Relaxed crystal structures

ZnSb2 (I4122), relaxed in r2SCAN+rVV10:
{"group": "I4_122", "cell": {"a": 8.322, "c": 4.723}, "sites": [["Zn", "4b", 0, 0, 0.5], ["Sb", "8f", 0.0314, 0.25, 0.125]]}

ZnSb2 (P21/c), relaxed in r2SCAN+rVV10:
{"group": "P2_1/c", "cell": {"a": 10.103, "b": 8.443, "c": 8.787, "beta": 102.55}, "sites": [["Zn", "4e", 0.0889, 0.2489, 0.397], ["Zn", "4e", 0.3857, 0.5992, 0.7217], ["Sb", "4e", 0.0509, 0.7461, 0.3879], ["Sb", "4e", 0.2409, 0.5065, 0.9246], ["Sb", "4e", 0.2441, 0.5024, 0.4458], ["Sb", "4e", 0.398, 0.5849, 0.2234]]}

RbGaSb4 (Pnma), relaxed in r2SCAN+rVV10:
{"group": "Pnma", "cell": {"a": 10.586, "b": 4.227, "c": 18.092}, "sites": [["Rb", "4c", 0.6815, 0.75, 0.0669], ["Ga", "4c", 0.1814, 0.25, 0.1313], ["Sb", "4c", 0.3278, 0.75, 0.1052], ["Sb", "4c", 0.9702, 0.25, 0.0505], ["Sb", "4c", 0.6042, 0.25, 0.229], ["Sb", "4c", 0.4251, 0.75, 0.2515]]}

MgSb2 (I4122), relaxed in r2SCAN+rVV10:
{"group": "I4_122", "cell": {"a": 8.593, "c": 4.99}, "sites": [["Mg", "4b", 0, 0, 0.5], ["Sb", "8f", 0.0391, 0.25, 0.125]]}

MgCdSb4 (F222), relaxed in r2SCAN+rVV10:
{"group": "F222", "cell": {"a": 12.081, "b": 12.153, "c": 5.036}, "sites": [["Mg", "4a", 0, 0, 0], ["Cd", "4c", 0.25, 0.25, 0.25], ["Sb", "16k", 0.1445, 0.1049, 0.6241]]}

MgHgSb4 (F222), relaxed in r2SCAN+rVV10:
{"group": "F222", "cell": {"a": 12.168, "b": 12.258, "c": 5.035}, "sites": [["Mg", "4a", 0, 0, 0], ["Hg", "4c", 0.25, 0.25, 0.25], ["Sb", "16k", 0.146, 0.1035, 0.6228]]}

NaInSb4 (F222), relaxed in r2SCAN+rVV10:
{"group": "F222", "cell": {"a": 13.064, "b": 11.939, "c": 5.249}, "sites": [["Na", "4a", 0, 0, 0], ["In", "4c", 0.25, 0.25, 0.25], ["Sb", "16k", 0.1533, 0.1058, 0.6189]]}

MgCd3Sb8 (C222), relaxed in r2SCAN+rVV10:
{"group": "C222", "cell": {"a": 12.199, "b": 12.237, "c": 5.028}, "sites": [["Mg", "2a", 0, 0, 0], ["Cd", "2c", 0.5, 0, 0.5], ["Cd", "4k", 0.25, 0.25, 0.252], ["Sb", "8l", 0.1452, 0.104, 0.6237], ["Sb", "8l", 0.1469, 0.6034, 0.1252]]}

CdSb2 (P21/c), relaxed in r2SCAN+rVV10:
{"group": "P2_1/c", "cell": {"a": 10.686, "b": 8.789, "c": 9.21, "beta": 102.43}, "sites": [["Cd", "4e", 0.0782, 0.2503, 0.3926], ["Cd", "4e", 0.3881, 0.6036, 0.7238], ["Sb", "4e", 0.0696, 0.7419, 0.3941], ["Sb", "4e", 0.2389, 0.5098, 0.9316], ["Sb", "4e", 0.2471, 0.5023, 0.439], ["Sb", "4e", 0.3869, 0.5737, 0.2191]]}

CdSb2 (Pna21), relaxed in r2SCAN+rVV10:
{"group": "Pna2_1", "cell": {"a": 11.144, "b": 6.184, "c": 6.151}, "sites": [["Cd", "4a", 0.1483, 0.107, 0.25], ["Sb", "4a", 0.142, 0.4234, 0.5798], ["Sb", "4a", 0.9966, 0.2407, 0.9096]]}
